Relaxed structures: P-3m1 ZrS2(0001) on P-3m1 HfS2(0001)

1 cell of ZrS2(0001) on 1 of HfS2(0001), with [1-210] along [11-20]; the film is strained by −1.3% and −1.3% in the plane and +1.3% along its normal. The learned potential PET-MAD placed the film on the substrate, for up to three pairs of terminations. DFT then relaxed up to 6 Å on each side of the interface, with the rest of the substrate held and the rest of the film rigid, and the same atoms of each slab alone.

The interface (4 Hf, 16 S and 4 Zr atoms), relaxed in r2SCAN+rVV10:
24
Lattice="3.6298 0 0 -1.8149 3.1435 0 0 0 57.6" pbc="T T F"
S 1.813 1.04 6.811
Hf 1.81 3.13 8.246
S -0.003 2.088 9.681
S 1.815 1.048 12.692
Hf 0 0 14.128
S 0 2.096 15.564
S 1.815 1.048 18.577
Hf 0 0 20.013
S 0 2.096 21.449
S 1.813 1.059 24.424
Hf -0.002 0.011 25.863
S -0.002 2.107 27.301
S 1.834 1.059 30.256
Zr 0.019 0.011 31.719
S 0.019 2.107 33.182
S 1.843 1.062 36.126
Zr 0.028 0.014 37.59
S 0.028 2.11 39.053
S 1.843 1.062 42.058
Zr 0.028 0.014 43.522
S 0.028 2.11 44.985
S 1.847 1.06 47.901
Zr 0.037 0.005 49.357
S 0.034 2.105 50.819

The strained slab of P-3m1 ZrS2(0001) alone (8 S and 4 Zr atoms), relaxed in r2SCAN+rVV10:
12
Lattice="3.6298 0 0 -1.8149 3.1435 0 0 0 33.6" pbc="T T F"
S 1.844 1.057 6.533
Zr 0.026 0.008 7.997
S 0.029 2.107 9.453
S 1.847 1.065 12.373
Zr 0.032 0.017 13.837
S 0.032 2.112 15.301
S 1.847 1.065 18.305
Zr 0.032 0.017 19.769
S 0.032 2.112 21.233
S 1.85 1.062 24.149
Zr 0.041 0.007 25.604
S 0.038 2.108 27.067
